Relaxed surfaces of NdRh2P2 (P4/nmm)

Miller indices refer to the conventional cell with roughly a = 4.2 Å, c = 9.6 Å. A slab's termination, or an adsorbate's site, needn't be the most stable one. Unless it was free, the lattice is the bulk crystal's, which may come from another functional.

A (100) slab (4 Nd, 8 P and 8 Rh atoms), relaxed in RPBE:
20
Lattice="4.1955 0 0 0 9.6539 0 0 0 21.8132" pbc="T T F"
P 3.147 4.939 7.52
Rh 1.049 3.81 7.695
P 1.049 1.109 7.816
Nd 1.049 7.154 7.857
Rh 3.147 0.078 8.086
Nd 3.147 2.575 9.775
P 1.049 4.812 9.768
Rh 3.147 5.882 9.842
P 3.147 8.304 9.935
Rh 1.049 9.63 9.938
Rh 3.147 0.024 11.876
P 1.049 1.35 11.878
Rh 1.049 3.772 11.971
P 3.147 4.842 12.045
Nd 1.049 7.079 12.038
Rh 1.049 9.576 13.727
Nd 3.147 2.5 13.956
P 3.147 8.545 13.997
Rh 3.147 5.844 14.119
P 1.049 4.715 14.293

A (100) slab with H added as an adsorbate (1 H, 8 Nd, 16 P and 16 Rh atoms), relaxed in RPBE with the first 20 atoms held:
41
Lattice="8.391 0 0 0 9.6539 0 0 0 21.8132" pbc="T T F"
P 3.147 4.939 6.27
P 7.342 4.939 6.27
Rh 1.049 3.81 6.445
Rh 5.244 3.81 6.445
P 1.049 1.109 6.566
P 5.244 1.109 6.566
Nd 1.049 7.154 6.607
Nd 5.244 7.154 6.607
Rh 3.147 0.078 6.836
Rh 7.342 0.078 6.836
Nd 3.147 2.575 8.525
Nd 7.342 2.575 8.525
P 1.049 4.812 8.518
P 5.244 4.812 8.518
Rh 3.147 5.882 8.592
Rh 7.342 5.882 8.592
P 3.147 8.304 8.685
P 7.342 8.304 8.685
Rh 1.049 9.63 8.688
Rh 5.244 9.63 8.688
Rh 3.141 0.007 10.625
Rh 7.347 0.007 10.625
P 1.049 1.376 10.626
P 5.244 1.307 10.691
Rh 1.049 3.821 10.741
Rh 5.244 3.752 10.722
Nd 5.244 7.08 10.703
P 3.165 4.856 10.807
P 7.324 4.856 10.807
Nd 1.049 7.099 10.824
Rh 5.245 9.431 12.491
Rh 1.049 0.06 12.551
Nd 3.095 2.502 12.743
Nd 7.394 2.503 12.743
P 3.078 8.465 12.678
P 7.411 8.464 12.678
Rh 3.27 5.904 12.88
Rh 7.218 5.904 12.88
P 1.049 4.89 12.966
P 5.244 4.564 13.102
H 1.049 1.363 13.726

A (100) slab with H added as an adsorbate (1 H, 8 Nd, 16 P and 16 Rh atoms), relaxed in RPBE with the first 20 atoms held:
41
Lattice="8.391 0 0 0 9.6539 0 0 0 21.8132" pbc="T T F"
P 3.147 4.939 6.27
P 7.342 4.939 6.27
Rh 1.049 3.81 6.445
Rh 5.244 3.81 6.445
P 1.049 1.109 6.566
P 5.244 1.109 6.566
Nd 1.049 7.154 6.607
Nd 5.244 7.154 6.607
Rh 3.147 0.078 6.836
Rh 7.342 0.078 6.836
Nd 3.147 2.575 8.525
Nd 7.342 2.575 8.525
P 1.049 4.812 8.518
P 5.244 4.812 8.518
Rh 3.147 5.882 8.592
Rh 7.342 5.882 8.592
P 3.147 8.304 8.685
P 7.342 8.304 8.685
Rh 1.049 9.63 8.688
Rh 5.244 9.63 8.688
Rh 7.342 0.041 10.627
P 1.075 1.366 10.606
P 5.219 1.366 10.606
Rh 3.147 9.647 10.621
Rh 1.071 3.771 10.716
Rh 5.222 3.771 10.716
P 7.342 4.785 10.744
P 3.147 4.89 10.812
Nd 1.016 7.068 10.819
Nd 5.277 7.068 10.819
Rh 1.107 9.628 12.466
Rh 5.186 9.628 12.466
Nd 3.147 2.545 12.733
Nd 7.342 2.464 12.689
P 3.147 8.463 12.733
H 7.342 7.366 12.801
Rh 7.342 5.533 12.901
Rh 3.147 5.971 12.887
P 7.342 9 12.947
P 1.132 4.697 13.065
P 5.161 4.697 13.065

A (100) slab with CH3 added as an adsorbate (1 C, 3 H, 8 Nd, 16 P and 16 Rh atoms), relaxed in RPBE with the first 20 atoms held:
44
Lattice="8.391 0 0 0 9.6539 0 0 0 21.8132" pbc="T T F"
P 3.147 4.939 6.27
P 7.342 4.939 6.27
Rh 1.049 3.81 6.445
Rh 5.244 3.81 6.445
P 1.049 1.109 6.566
P 5.244 1.109 6.566
Nd 1.049 7.154 6.607
Nd 5.244 7.154 6.607
Rh 3.147 0.078 6.836
Rh 7.342 0.078 6.836
Nd 3.147 2.575 8.525
Nd 7.342 2.575 8.525
P 1.049 4.812 8.518
P 5.244 4.812 8.518
Rh 3.147 5.882 8.592
Rh 7.342 5.882 8.592
P 3.147 8.304 8.685
P 7.342 8.304 8.685
Rh 1.049 9.63 8.688
Rh 5.244 9.63 8.688
Rh 3.125 0.003 10.623
Rh 7.365 0.003 10.624
P 1.049 1.392 10.631
P 5.244 1.322 10.668
Rh 1.049 3.819 10.746
Rh 5.245 3.759 10.718
Nd 5.245 7.08 10.709
P 3.162 4.853 10.806
P 7.327 4.853 10.807
Nd 1.049 7.103 10.811
Rh 5.244 9.484 12.475
Rh 1.048 0.092 12.573
Nd 3.11 2.488 12.743
Nd 7.379 2.487 12.744
P 3.111 8.49 12.674
P 7.379 8.493 12.677
Rh 3.238 5.91 12.873
Rh 7.251 5.909 12.874
P 1.049 4.875 12.977
P 5.245 4.605 13.075
C 1.061 1.082 14.549
H 0.203 1.701 14.906
H 1.946 1.661 14.91
H 1.042 0.203 15.208
